Relaxed structures from a DFT study of tBuOH adsorbed on amorphous Al2O3 with 7.2 OH per nm²

They can include metastable forms and reference structures, such as a clean host or a free molecule. Learned potentials proposed many of the starting structures, and made any amorphous part.

A slab (Al36C4H24O62), relaxed in r2SCAN+rVV10 with the first 52 atoms held:
126
Lattice="10.3634 0 0 -0.0736 10.699 0 0 0 33" pbc="T T F"
H 0.559 4.656 5
H 9.607 0.713 5.199
H 5.632 10.403 5.731
O 0.467 5.129 5.829
O 9.748 10.666 5.761
H 9.216 6.821 6.071
O 5.081 10.394 6.52
H 5.85 3.325 6.611
H 1.074 0.032 6.696
O 8.667 6.339 6.703
O 9.895 2.857 6.856
O 7.309 9.059 6.923
O 7.394 1.112 7.008
O 5.21 2.731 7.013
O 2.407 3.369 7.13
Al 9.449 4.684 7.081
Al 1.776 5.05 7.104
O 2.843 6.349 7.106
Al 8.641 10.293 7.097
O 1.708 0.529 7.281
Al 1.059 2.227 7.485
Al 5.694 1.061 7.626
O 7.882 4.029 7.639
O 9.609 8.793 7.656
Al 5.698 9.097 7.78
Al 8.473 2.212 7.85
Al 8.071 7.673 7.858
O 3.776 9.044 8.201
Al 3.864 3.176 8.336
O 0.419 4.942 8.326
O 9.387 0.712 8.424
Al 3.141 7.388 8.432
O 4.031 1.361 8.509
O 6.329 7.542 8.528
Al 2.936 10.63 8.5
O 5.972 10.427 8.972
Al 6.879 4.149 9.114
O 0.801 2.328 9.245
O 5.134 4.168 9.174
Al 10.305 8.272 9.16
O 1.593 7.613 9.329
O 9.011 7.104 9.36
O 7.605 2.534 9.503
O 2.728 4.054 9.619
Al 0.226 0.58 9.739
O 4.096 6.629 9.674
Al 0.954 4.024 9.782
O 1.936 10.629 9.955
O 7.274 5.504 10.122
Al 5.875 6.843 10.183
O 9.971 9.604 10.252
Al 4.009 4.947 10.604
Al 5.898 10.121 10.644
Al 8.886 5.941 10.719
O 10.042 4.541 10.951
Al 8.029 1.821 11.085
Al 1.991 7.265 11.076
O 9.752 1.327 11.215
O 6.374 8.445 11.2
O 4.396 10.538 11.5
O 6.89 0.568 11.579
O 2.475 5.645 11.561
O 5.236 5.971 11.617
O 0.265 7.42 11.651
Al 2.561 10.396 11.682
O 4.527 3.557 11.758
Al 10.101 9.123 11.898
O 2.745 8.532 12.049
O 7.677 3.13 12.194
O 2.316 1.431 12.332
O 8.596 5.938 12.534
O 0.892 10.223 12.524
Al 0.414 1.203 12.709
Al 3.507 2.592 12.835
Al 6.033 3.343 12.766
Al 9.595 4.358 12.812
Al 7.066 8.47 12.883
Al 5.361 0.233 13.038
O 8.815 8.641 12.966
Al 2.258 5.345 13.3
Al 5.141 6.135 13.318
O 0.277 2.911 13.36
Al 9.954 7.008 13.425
O 5.092 1.913 13.502
O 0.539 5.482 13.519
H 1.208 3.259 13.655
O 2.638 3.738 13.809
O 6.625 9.974 13.781
O 9.441 0.895 13.937
O 6.016 4.695 13.913
O 3.491 6.561 13.861
O 6.479 7.142 13.857
Al 2.853 8.328 13.915
O 3.898 9.979 13.905
O 0.995 8.029 14.135
Al 7.588 5.622 14.348
O 8.646 4.128 14.384
Al 8.072 10.614 14.619
Al 9.178 2.495 14.86
O 8.948 6.785 14.944
H 3.907 10.056 14.874
H 0.812 8.373 15.017
O 7.635 1.518 15.339
H 8.67 7.637 15.342
O 3.01 8.602 15.683
O 8.511 9.415 15.805
H 6.897 1.775 15.889
H 4.478 5.508 15.963
H 5.668 3.393 16.204
O 10.062 2.506 16.344
O 7.192 5.58 16.296
H 2.914 7.847 16.262
H 0.487 3.044 16.411
H 9.036 9.715 16.548
H 8.071 5.493 16.689
H 5.085 6.977 16.755
C 4.896 5.91 16.885
C 5.991 3.673 17.21
C 6.166 5.181 17.273
H 6.929 3.173 17.465
H 4.152 5.776 17.673
H 5.226 3.355 17.92
C 6.675 5.635 18.631
H 6.815 6.717 18.644
H 7.623 5.148 18.875
H 5.956 5.368 19.406

A slab (Al36C4H24O62), relaxed in r2SCAN+rVV10 with the first 52 atoms held:
126
Lattice="10.3634 0 0 -0.0736 10.699 0 0 0 33" pbc="T T F"
H 0.559 4.656 5
H 9.607 0.713 5.199
H 5.632 10.403 5.731
O 0.467 5.129 5.829
O 9.748 10.666 5.761
H 9.216 6.821 6.071
O 5.081 10.394 6.52
H 5.85 3.325 6.611
H 1.074 0.032 6.696
O 8.667 6.339 6.703
O 9.895 2.857 6.856
O 7.309 9.059 6.923
O 7.394 1.112 7.008
O 5.21 2.731 7.013
O 2.407 3.369 7.13
Al 9.449 4.684 7.081
Al 1.776 5.05 7.104
O 2.843 6.349 7.106
Al 8.641 10.293 7.097
O 1.708 0.529 7.281
Al 1.059 2.227 7.485
Al 5.694 1.061 7.626
O 7.882 4.029 7.639
O 9.609 8.793 7.656
Al 5.698 9.097 7.78
Al 8.473 2.212 7.85
Al 8.071 7.673 7.858
O 3.776 9.044 8.201
Al 3.864 3.176 8.336
O 0.419 4.942 8.326
O 9.387 0.712 8.424
Al 3.141 7.388 8.432
O 4.031 1.361 8.509
O 6.329 7.542 8.528
Al 2.936 10.63 8.5
O 5.972 10.427 8.972
Al 6.879 4.149 9.114
O 0.801 2.328 9.245
O 5.134 4.168 9.174
Al 10.305 8.272 9.16
O 1.593 7.613 9.329
O 9.011 7.104 9.36
O 7.605 2.534 9.503
O 2.728 4.054 9.619
Al 0.226 0.58 9.739
O 4.096 6.629 9.674
Al 0.954 4.024 9.782
O 1.936 10.629 9.955
O 7.274 5.504 10.122
Al 5.875 6.843 10.183
O 9.971 9.604 10.252
Al 4.009 4.947 10.604
Al 5.896 10.12 10.644
Al 8.884 5.942 10.72
O 10.045 4.546 10.951
Al 8.028 1.819 11.086
Al 1.992 7.266 11.078
O 9.751 1.324 11.214
O 6.374 8.445 11.205
O 4.394 10.535 11.501
O 6.89 0.562 11.581
O 2.479 5.647 11.564
O 5.236 5.971 11.612
O 0.271 7.425 11.656
Al 2.558 10.396 11.683
O 4.525 3.556 11.757
Al 10.097 9.126 11.898
O 2.748 8.531 12.053
O 7.675 3.125 12.194
O 2.316 1.428 12.332
O 8.6 5.942 12.536
O 0.889 10.223 12.528
Al 0.41 1.203 12.712
Al 3.507 2.59 12.834
Al 6.033 3.337 12.763
Al 9.609 4.365 12.811
Al 7.069 8.476 12.888
Al 5.357 0.231 13.038
O 8.816 8.634 12.964
O 0.283 2.914 13.35
Al 2.264 5.346 13.303
Al 5.149 6.128 13.31
Al 9.958 7.015 13.429
O 5.09 1.91 13.499
O 0.545 5.49 13.523
H 1.218 3.258 13.648
O 2.634 3.736 13.806
O 6.622 9.979 13.792
O 9.43 0.906 13.939
O 6.028 4.695 13.895
O 3.505 6.554 13.867
O 6.479 7.144 13.861
Al 2.862 8.322 13.916
O 3.895 9.977 13.91
O 1.007 8.027 14.147
Al 7.592 5.614 14.345
O 8.665 4.14 14.379
Al 8.053 10.649 14.635
Al 9.191 2.511 14.863
H 3.914 10.045 14.88
O 8.942 6.797 14.953
H 0.862 8.291 15.063
O 7.631 1.563 15.348
H 8.665 7.66 15.327
O 3.034 8.564 15.69
O 8.496 9.45 15.82
H 6.879 1.853 15.863
H 4.478 5.534 15.967
H 5.756 7.692 16.239
H 3.071 7.782 16.24
O 10.111 2.49 16.322
O 7.189 5.393 16.288
H 0.531 3.034 16.393
H 9.106 9.743 16.5
H 8.068 5.539 16.666
H 5.011 4.083 16.82
C 4.879 5.162 16.908
C 6.076 7.354 17.225
C 6.183 5.841 17.279
H 7.035 7.825 17.448
H 4.143 5.359 17.69
H 5.345 7.7 17.959
H 6.805 4.273 18.633
C 6.689 5.358 18.627
H 7.652 5.816 18.869
H 5.984 5.638 19.411

A slab (Al36C4H24O62), relaxed in r2SCAN+rVV10 with the first 52 atoms held:
126
Lattice="10.3634 0 0 -0.0736 10.699 0 0 0 33" pbc="T T F"
H 0.559 4.656 5
H 9.607 0.713 5.199
H 5.632 10.403 5.731
O 0.467 5.129 5.829
O 9.748 10.666 5.761
H 9.216 6.821 6.071
O 5.081 10.394 6.52
H 5.85 3.325 6.611
H 1.074 0.032 6.696
O 8.667 6.339 6.703
O 9.895 2.857 6.856
O 7.309 9.059 6.923
O 7.394 1.112 7.008
O 5.21 2.731 7.013
O 2.407 3.369 7.13
Al 9.449 4.684 7.081
Al 1.776 5.05 7.104
O 2.843 6.349 7.106
Al 8.641 10.293 7.097
O 1.708 0.529 7.281
Al 1.059 2.227 7.485
Al 5.694 1.061 7.626
O 7.882 4.029 7.639
O 9.609 8.793 7.656
Al 5.698 9.097 7.78
Al 8.473 2.212 7.85
Al 8.071 7.673 7.858
O 3.776 9.044 8.201
Al 3.864 3.176 8.336
O 0.419 4.942 8.326
O 9.387 0.712 8.424
Al 3.141 7.388 8.432
O 4.031 1.361 8.509
O 6.329 7.542 8.528
Al 2.936 10.63 8.5
O 5.972 10.427 8.972
Al 6.879 4.149 9.114
O 0.801 2.328 9.245
O 5.134 4.168 9.174
Al 10.305 8.272 9.16
O 1.593 7.613 9.329
O 9.011 7.104 9.36
O 7.605 2.534 9.503
O 2.728 4.054 9.619
Al 0.226 0.58 9.739
O 4.096 6.629 9.674
Al 0.954 4.024 9.782
O 1.936 10.629 9.955
O 7.274 5.504 10.122
Al 5.875 6.843 10.183
O 9.971 9.604 10.252
Al 4.009 4.947 10.604
Al 5.899 10.115 10.643
Al 8.884 5.942 10.719
O 10.046 4.544 10.95
Al 8.027 1.817 11.084
Al 1.992 7.265 11.077
O 9.752 1.323 11.22
O 6.376 8.442 11.207
O 4.396 10.536 11.494
O 6.891 0.56 11.58
O 2.479 5.646 11.564
O 5.235 5.976 11.619
O 0.269 7.424 11.652
Al 2.561 10.394 11.682
O 4.523 3.556 11.754
Al 10.099 9.125 11.898
O 2.747 8.531 12.05
O 7.671 3.121 12.19
O 2.318 1.428 12.333
O 8.602 5.943 12.531
O 0.893 10.222 12.525
Al 0.417 1.201 12.713
Al 3.508 2.59 12.833
Al 6.032 3.344 12.757
Al 9.617 4.368 12.806
Al 7.069 8.47 12.892
Al 5.361 0.233 13.03
O 8.816 8.641 12.965
Al 2.267 5.349 13.305
Al 5.146 6.131 13.322
O 0.285 2.911 13.358
Al 9.956 7.016 13.427
O 5.094 1.912 13.498
O 0.547 5.491 13.52
H 1.224 3.259 13.651
O 2.632 3.735 13.804
O 6.622 9.979 13.786
O 6.027 4.696 13.893
O 3.499 6.561 13.87
O 6.483 7.143 13.876
Al 2.856 8.327 13.915
O 3.898 9.982 13.9
O 9.453 0.895 13.961
O 1 8.03 14.14
Al 7.599 5.613 14.349
O 8.665 4.135 14.361
Al 8.051 10.645 14.63
Al 9.183 2.507 14.849
O 8.941 6.792 14.941
H 3.91 10.055 14.869
H 0.835 8.343 15.037
O 7.618 1.565 15.325
H 8.672 7.643 15.342
H 6.798 1.888 15.697
O 3.015 8.603 15.682
O 8.477 9.448 15.824
H 5.357 7.075 16.211
O 7.255 5.187 16.274
H 2.981 7.839 16.256
O 10.018 2.572 16.361
H 0.484 3.045 16.418
H 4.672 5.443 16.395
H 9.04 9.743 16.543
H 8.113 4.84 16.561
C 5.213 6.244 16.903
H 7.497 7.679 17.315
C 6.539 5.741 17.434
H 4.607 6.603 17.736
H 5.766 3.795 17.953
C 7.371 6.865 18.029
H 8.357 6.5 18.328
C 6.357 4.591 18.41
H 7.323 4.179 18.712
H 6.875 7.262 18.917
H 5.84 4.935 19.306

A slab (Al36C4H24O62), relaxed in r2SCAN+rVV10 with the first 52 atoms held:
126
Lattice="10.3634 0 0 -0.0736 10.699 0 0 0 33" pbc="T T F"
H 0.559 4.656 5
H 9.607 0.713 5.199
H 5.632 10.403 5.731
O 0.467 5.129 5.829
O 9.748 10.666 5.761
H 9.216 6.821 6.071
O 5.081 10.394 6.52
H 5.85 3.325 6.611
H 1.074 0.032 6.696
O 8.667 6.339 6.703
O 9.895 2.857 6.856
O 7.309 9.059 6.923
O 7.394 1.112 7.008
O 5.21 2.731 7.013
O 2.407 3.369 7.13
Al 9.449 4.684 7.081
Al 1.776 5.05 7.104
O 2.843 6.349 7.106
Al 8.641 10.293 7.097
O 1.708 0.529 7.281
Al 1.059 2.227 7.485
Al 5.694 1.061 7.626
O 7.882 4.029 7.639
O 9.609 8.793 7.656
Al 5.698 9.097 7.78
Al 8.473 2.212 7.85
Al 8.071 7.673 7.858
O 3.776 9.044 8.201
Al 3.864 3.176 8.336
O 0.419 4.942 8.326
O 9.387 0.712 8.424
Al 3.141 7.388 8.432
O 4.031 1.361 8.509
O 6.329 7.542 8.528
Al 2.936 10.63 8.5
O 5.972 10.427 8.972
Al 6.879 4.149 9.114
O 0.801 2.328 9.245
O 5.134 4.168 9.174
Al 10.305 8.272 9.16
O 1.593 7.613 9.329
O 9.011 7.104 9.36
O 7.605 2.534 9.503
O 2.728 4.054 9.619
Al 0.226 0.58 9.739
O 4.096 6.629 9.674
Al 0.954 4.024 9.782
O 1.936 10.629 9.955
O 7.274 5.504 10.122
Al 5.875 6.843 10.183
O 9.971 9.604 10.252
Al 4.009 4.947 10.604
Al 8.885 5.936 10.697
Al 5.936 10.133 10.654
O 10.054 4.557 10.958
Al 8.047 1.81 11.072
Al 1.972 7.271 11.085
O 9.779 1.357 11.194
O 6.359 8.425 11.179
O 7.066 0.461 11.526
O 4.428 10.524 11.52
O 2.452 5.646 11.557
O 5.232 5.958 11.618
O 0.25 7.449 11.695
Al 2.563 10.383 11.728
O 4.496 3.57 11.785
Al 10.057 9.151 11.903
O 2.744 8.505 12.073
O 7.62 3.093 12.19
O 2.285 1.452 12.277
O 8.605 5.935 12.512
O 0.873 10.221 12.533
Al 0.415 1.211 12.678
Al 3.458 2.596 12.835
Al 5.999 3.311 12.778
Al 9.678 4.379 12.807
Al 7.017 8.504 12.853
O 8.769 8.67 12.986
Al 5.155 0.183 13.152
O 0.281 2.914 13.335
Al 2.251 5.359 13.297
Al 5.113 6.122 13.321
O 5.035 1.898 13.5
O 0.536 5.53 13.547
Al 9.947 7.057 13.473
H 1.239 3.256 13.665
O 2.576 3.74 13.796
O 6.472 7.134 13.797
O 6.484 9.97 13.781
O 3.512 10.156 13.83
O 9.393 0.889 13.877
O 6.039 4.697 13.918
O 3.476 6.547 13.869
Al 2.812 8.336 13.954
Al 7.629 5.625 14.085
O 0.961 8.064 14.221
O 8.658 4.138 14.352
Al 7.996 10.629 14.56
H 3.099 10.668 14.574
Al 9.17 2.482 14.773
O 8.832 6.746 14.944
H 0.793 8.376 15.118
O 7.618 1.549 15.307
H 8.532 7.594 15.333
O 2.437 1.123 15.632
H 1.533 1.498 15.739
O 3.14 8.504 15.687
O 8.426 9.415 15.734
H 4.993 1.261 15.906
H 6.917 1.783 15.915
O 10.277 2.393 16.125
H 3.179 7.68 16.174
H 3.651 3.314 16.418
H 0.167 3.233 16.512
H 4.388 10.35 16.467
H 8.765 9.697 16.584
C 4.507 0.714 16.718
C 3.109 1.283 16.908
C 3.183 2.769 17.24
H 2.185 3.181 17.401
H 5.089 0.836 17.634
H 2.235 10.147 17.677
C 2.339 0.5 17.962
H 1.319 0.883 18.042
H 3.761 2.929 18.153
H 2.819 0.59 18.94
